Relaxed structures: Pm-3m Fe4N(100) on P4/nmm NdSF(001)

1 cell of Fe4N(100) on 1 of NdSF(001), with [001] along [100]; the film is strained by +3.8% and +3.8% in the plane and −4.1% along its normal. The learned potential PET-MAD placed the film on the substrate, for up to three pairs of terminations. DFT then relaxed up to 6 Å on each side of the interface, with the rest of the substrate held and the rest of the film rigid, and the same atoms of each slab alone.

The interface (6 F, 16 Fe, 4 N, 6 Nd and 6 S atoms), relaxed in r2SCAN+rVV10:
38
Lattice="3.932 0 0 0 3.932 0 0 0 48" pbc="T T F"
S 1.971 3.931 7.246
Nd 0.006 1.96 8.2
F 1.969 1.962 9.857
F 0.007 3.928 9.859
Nd 1.966 3.93 11.498
S 0 1.966 12.396
S 1.966 0 14.448
Nd 0 1.966 15.299
F 0 0 16.871
F 1.966 1.966 16.871
Nd 1.966 0 18.444
S 0 1.966 19.294
S 1.966 0 21.347
Nd 0.001 1.965 22.223
F 1.969 1.964 23.85
F 0.004 3.93 23.835
Nd 1.971 3.929 25.425
S 0.005 1.963 26.512
Fe 1.971 1.964 27.922
Fe 0.006 3.929 28.1
Fe 1.972 3.929 29.722
N 1.972 1.963 29.775
Fe 0.006 1.963 29.959
Fe 1.973 1.962 31.602
Fe 0.007 3.928 31.633
Fe 0.007 1.962 33.422
N 1.974 1.962 33.422
Fe 1.974 3.928 33.422
Fe 1.974 1.962 35.239
Fe 0.007 3.928 35.239
Fe 0.007 1.962 37.055
N 1.974 1.962 37.055
Fe 1.974 3.928 37.055
Fe 1.974 1.962 38.871
Fe 0.007 3.928 38.871
Fe 0.007 1.962 40.687
N 1.974 1.962 40.687
Fe 1.974 3.928 40.687

The strained slab of Pm-3m Fe4N(100) alone (16 Fe and 4 N atoms), relaxed in r2SCAN+rVV10:
20
Lattice="3.932 0 0 0 3.932 0 0 0 25.92" pbc="T T F"
Fe 1.912 2.024 6.498
Fe 0 0.006 6.947
N 1.969 1.969 8.388
Fe 1.963 0.007 8.506
Fe 3.931 1.975 8.506
Fe 1.967 1.971 10.232
Fe 0.005 0.001 10.279
Fe 1.971 0.001 12.052
Fe 0.005 1.967 12.052
N 1.971 1.967 12.052
Fe 0.005 0.001 13.868
Fe 1.971 1.967 13.868
Fe 1.971 0.001 15.684
Fe 0.005 1.967 15.684
N 1.971 1.967 15.684
Fe 0.005 0.001 17.501
Fe 1.971 1.967 17.501
Fe 1.971 0.001 19.317
Fe 0.005 1.967 19.317
N 1.971 1.967 19.317

The interface (6 F, 16 Fe, 4 N, 6 Nd and 6 S atoms), relaxed in r2SCAN+rVV10:
38
Lattice="3.932 0 0 0 3.932 0 0 0 48" pbc="T T F"
S 1.971 3.931 7.229
Nd 0.006 1.96 8.182
F 1.969 1.962 9.84
F 0.007 3.928 9.841
Nd 1.966 3.93 11.481
S 0 1.966 12.378
S 1.966 0 14.43
Nd 0 1.966 15.281
F 0 0 16.854
F 1.966 1.966 16.854
Nd 1.966 0 18.426
S 0 1.966 19.277
S 1.966 0 21.329
Nd 0.001 1.966 22.178
F 1.968 1.968 23.755
F 3.932 3.931 23.755
Nd 1.967 0.001 25.321
S 0.001 1.968 26.182
N 1.954 0.007 27.815
Fe 3.916 0.009 28.257
Fe 1.945 1.976 28.258
Fe 1.953 0.012 29.751
Fe 3.916 1.981 29.962
N 1.956 0.015 31.583
Fe 3.922 0.015 31.627
Fe 1.956 1.981 31.627
Fe 1.96 0.014 33.403
Fe 3.926 1.98 33.403
N 1.96 0.014 35.219
Fe 3.926 0.014 35.219
Fe 1.96 1.98 35.219
Fe 1.96 0.014 37.035
Fe 3.926 1.98 37.035
N 1.96 0.014 38.851
Fe 3.926 0.014 38.851
Fe 1.96 1.98 38.851
Fe 1.96 0.014 40.668
Fe 3.926 1.98 40.668

The strained slab of Pm-3m Fe4N(100) alone (16 Fe and 4 N atoms), relaxed in r2SCAN+rVV10:
20
Lattice="3.932 0 0 0 3.932 0 0 0 25.92" pbc="T T F"
N 1.98 0.011 6.479
Fe 1.986 1.977 6.85
Fe 0.014 0.018 6.853
Fe 1.974 0.002 8.398
Fe 0.008 1.969 8.508
Fe 0.008 0.003 10.236
N 1.974 0.003 10.232
Fe 1.975 1.968 10.237
Fe 1.975 0.002 12.052
Fe 0.009 1.968 12.052
Fe 0.009 0.002 13.868
N 1.975 0.002 13.868
Fe 1.975 1.968 13.868
Fe 1.975 0.002 15.684
Fe 0.009 1.968 15.684
Fe 0.009 0.002 17.501
N 1.975 0.002 17.501
Fe 1.975 1.968 17.501
Fe 1.975 0.002 19.317
Fe 0.009 1.968 19.317
